Relaxed crystal structures

PdTeS (P21), relaxed in r2SCAN+rVV10:
{"group": "P2_1", "cell": {"a": 5.962, "b": 5.794, "c": 4.31, "beta": 109.21}, "sites": [["Pd", "2a", 0.2649, 0, -0.0018], ["Te", "2a", 0.9127, 0.9021, 0.1963], ["S", "2a", 0.5845, 0.124, 0.8264]]}

PdTeS (Pc), relaxed in r2SCAN+rVV10:
{"group": "Pc", "cell": {"a": 4.269, "b": 5.8, "c": 5.968, "beta": 110.62}, "sites": [["Pd", "2a", 0, 0.7622, 0], ["Te", "2a", 0.2167, 0.6459, 0.6632], ["S", "2a", 0.8374, 0.8668, 0.3287]]}

PdTeS (Pc), relaxed in r2SCAN:
{"group": "Pc", "cell": {"a": 4.465, "b": 5.811, "c": 5.986, "beta": 109.75}, "sites": [["Pd", "2a", 0, 0.7623, 0], ["Te", "2a", 0.2024, 0.6463, 0.6602], ["S", "2a", 0.8465, 0.8682, 0.3301]]}

NiTeS (P21), relaxed in r2SCAN+rVV10:
{"group": "P2_1", "cell": {"a": 5.801, "b": 5.731, "c": 4.146, "beta": 119.49}, "sites": [["Ni", "2a", 0.242, 0, -0.0811], ["Te", "2a", 0.9635, 0.8954, 0.2065], ["S", "2a", 0.5721, 0.1553, 0.865]]}

AuPTe (P21), relaxed in r2SCAN+rVV10:
{"group": "P2_1", "cell": {"a": 6.068, "b": 5.876, "c": 4.485, "beta": 109.71}, "sites": [["Au", "2a", 0.2775, 0, 0.0079], ["Te", "2a", 0.9086, 0.9102, 0.2003], ["P", "2a", 0.58, 0.1236, 0.8133]]}

PdTeS (P-1), relaxed in r2SCAN+rVV10:
{"group": "P-1", "cell": {"a": 5.868, "b": 5.658, "c": 4.495, "alpha": 86.56, "beta": 110.39, "gamma": 88.45}, "sites": [["Pd", "1a", 0, 0, 0], ["Pd", "1e", 0.5, 0.5, 0], ["Te", "2i", 0.6798, 0.8841, 0.2575], ["S", "2i", 0.8478, 0.3995, 0.8757]]}

PdTeCl (C2/m), relaxed in r2SCAN+rVV10:
{"group": "C2/m", "cell": {"a": 10.054, "b": 7.319, "c": 4.434, "beta": 85.71}, "sites": [["Pd", "4g", 0, 0.2649, 0], ["Te", "4i", 0.1043, 0, 0.2646], ["Cl", "4i", 0.6286, 0, 0.2323]]}

PdTeS (P-1), relaxed in r2SCAN+rVV10:
{"group": "P-1", "cell": {"a": 6.107, "b": 6.033, "c": 3.98, "alpha": 68.9, "beta": 103.47, "gamma": 76.79}, "sites": [["Pd", "2i", 0.7364, 0.2712, -0.0089], ["Te", "2i", 0.2074, 0.0785, 0.2591], ["S", "2i", 0.6988, 0.5756, 0.2575]]}
